Relaxed structures: Pnma YScO3(001) on Fd-3m Si(110)

1 cell of YScO3(001) on 2 of Si(110), with [100] along [001]; the film is strained by −2.6% and −5.0% in the plane and +3.2% along its normal. The learned potential PET-MAD placed the film on the substrate, for up to three pairs of terminations. DFT then relaxed up to 6 Å on each side of the interface, with the rest of the substrate held and the rest of the film rigid, and the same atoms of each slab alone.

The interface (4 H, 42 O, 14 Sc, 48 Si and 14 Y atoms), relaxed in r2SCAN+rVV10:
122
Lattice="0 5.431 0 -7.6806 0 0 0 0 56" pbc="T T F"
H -7.673 2.223 6.729
H -3.832 2.223 6.729
H -5.749 4.58 6.729
H -1.909 4.58 6.729
Si -5.753 0.02 7.944
Si -1.913 0.02 7.944
Si -7.672 1.355 7.945
Si -3.832 1.355 7.945
Si -7.675 2.723 9.845
Si -3.835 2.723 9.845
Si -5.754 4.077 9.843
Si -1.914 4.077 9.843
Si -5.758 0.004 11.758
Si -1.918 0.004 11.758
Si -7.677 1.359 11.757
Si -3.836 1.359 11.757
Si -3.84 2.716 13.672
Si 0 2.716 13.672
Si -5.76 4.073 13.672
Si -1.92 4.073 13.672
Si -5.76 0 15.592
Si -1.92 0 15.592
Si -3.84 1.358 15.592
Si 0 1.358 15.592
Si -3.84 2.716 17.512
Si 0 2.716 17.512
Si -5.76 4.073 17.512
Si -1.92 4.073 17.512
Si -5.76 0 19.432
Si -1.92 0 19.432
Si -3.84 1.358 19.432
Si 0 1.358 19.432
Si -3.84 2.716 21.352
Si 0 2.716 21.352
Si -5.76 4.073 21.352
Si -1.92 4.073 21.352
Si -5.76 0 23.273
Si -1.92 0 23.273
Si -3.84 1.358 23.273
Si 0 1.358 23.273
Si -7.67 2.715 25.2
Si -3.852 2.716 25.2
Si -5.761 4.087 25.197
Si -1.921 4.063 25.191
Si -1.921 0.01 27.087
Si -7.676 1.345 27.12
Si -3.846 1.345 27.12
Si -5.761 5.388 27.157
Si -3.738 2.776 28.983
Si -0.105 2.776 28.983
Si -5.761 4.098 29.145
Si -1.921 4.279 29.106
O -3.599 1.911 30.473
O -0.244 1.912 30.474
Y -5.762 0.975 31.125
Y -1.921 0.7 31.591
Sc -7.652 3.592 31.831
Sc -3.872 3.592 31.829
O -5.762 2.982 31.897
O -1.922 3.92 32.316
O -7.296 0.071 32.457
O -4.23 0.07 32.458
O -1.922 1.145 33.715
O -7.54 2.874 33.705
O -3.983 2.873 33.703
Sc -3.831 0.951 34.421
Sc -0.015 0.952 34.423
Y -5.76 3.885 34.429
Y -1.922 3.359 34.594
O -5.763 0.663 35.04
O -3.341 4.785 35.608
O -0.507 4.786 35.611
O -3.351 1.973 36.178
O -0.503 1.975 36.177
O -5.763 3.363 36.536
Y -1.925 0.645 37.187
Y -5.758 1.229 37.317
Sc -3.841 3.651 37.253
Sc -0.001 3.653 37.253
O -1.922 3.937 37.968
O -7.181 5.33 38.332
O -4.337 5.327 38.332
O -7.182 2.615 38.968
O -4.335 2.612 38.968
O -1.922 1.22 39.332
Sc -3.843 0.938 40.047
Sc -0.001 0.937 40.047
Y -5.757 3.945 39.982
Y -1.925 3.361 40.11
O -5.764 0.649 40.763
O -3.352 4.69 41.122
O -0.505 4.691 41.125
O -3.351 1.973 41.765
O -0.503 1.975 41.765
O -5.763 3.363 42.124
Y -1.925 0.645 42.775
Sc -3.841 3.651 42.841
Sc -0.001 3.653 42.841
Y -5.758 1.229 42.905
O -1.922 3.937 43.555
O -7.181 5.33 43.92
O -4.337 5.327 43.92
O -7.144 2.6 44.515
O -4.376 2.601 44.518
O -1.92 1.229 44.912
Y -5.764 3.981 45.518
Sc -3.817 0.975 45.646
Sc -0.024 0.976 45.645
Y -1.922 3.378 45.703
O -5.761 0.683 46.347
O -3.496 4.631 46.615
O -0.337 4.627 46.608
O -3.361 2.116 47.268
O -0.482 2.116 47.266
Y -5.758 1.144 48.447
O -5.761 3.374 48.398
Sc -3.748 3.894 48.441
Sc -0.091 3.895 48.438
Y -1.92 1.244 48.744
O -7.598 0.286 49.269
O -3.92 0.287 49.274
O -1.919 3.368 49.261

The strained slab of Pnma YScO3(001) alone (42 O, 14 Sc and 14 Y atoms), relaxed in r2SCAN+rVV10:
70
Lattice="0 5.431 0 -7.6806 0 0 0 0 32" pbc="T T F"
O -3.765 1.577 6.78
O -0.085 1.577 6.779
O -5.765 3.927 6.794
Y -5.766 0.627 7.301
Y -1.925 0.715 7.594
Sc -7.594 3.405 7.602
Sc -3.936 3.405 7.602
O -1.925 3.91 7.671
O -7.21 5.176 8.774
O -4.322 5.176 8.774
O -7.335 2.662 9.426
O -4.193 2.664 9.428
O -1.925 1.181 9.693
Y -5.765 3.92 10.343
Sc -7.662 0.892 10.4
Sc -3.87 0.891 10.398
Y -1.925 3.312 10.52
O -5.766 0.638 11.127
O -3.313 4.692 11.52
O -0.537 4.692 11.52
O -3.354 1.963 12.129
O -0.506 1.965 12.128
O -5.765 3.353 12.487
Y -1.928 0.635 13.138
Sc -3.843 3.641 13.204
Sc -0.003 3.643 13.204
Y -5.761 1.219 13.268
O -1.925 3.927 13.919
O -7.183 5.319 14.283
O -4.339 5.317 14.283
O -7.184 2.604 14.92
O -4.338 2.602 14.92
O -1.924 1.21 15.283
Y -5.759 3.935 15.933
Sc -3.845 0.927 15.998
Sc -0.004 0.927 15.998
Y -1.927 3.351 16.061
O -5.766 0.639 16.714
O -3.354 4.679 17.073
O -0.507 4.681 17.076
O -3.354 1.963 17.716
O -0.506 1.965 17.716
O -5.765 3.353 18.075
Y -1.928 0.635 18.726
Sc -3.843 3.641 18.792
Sc -0.003 3.643 18.792
Y -5.761 1.219 18.856
O -1.925 3.927 19.507
O -7.183 5.319 19.871
O -4.339 5.317 19.871
O -7.147 2.59 20.466
O -4.379 2.591 20.47
O -1.923 1.219 20.863
Y -5.767 3.971 21.469
Sc -3.82 0.965 21.597
Sc -0.026 0.966 21.596
Y -1.924 3.368 21.654
O -5.763 0.673 22.298
O -3.499 4.621 22.566
O -0.34 4.617 22.559
O -3.364 2.106 23.219
O -0.485 2.106 23.217
O -5.763 3.364 24.349
Y -5.761 1.134 24.398
Sc -3.75 3.884 24.392
Sc -0.094 3.885 24.389
Y -1.923 1.234 24.695
O -7.6 0.276 25.22
O -3.922 0.277 25.226
O -1.922 3.357 25.212
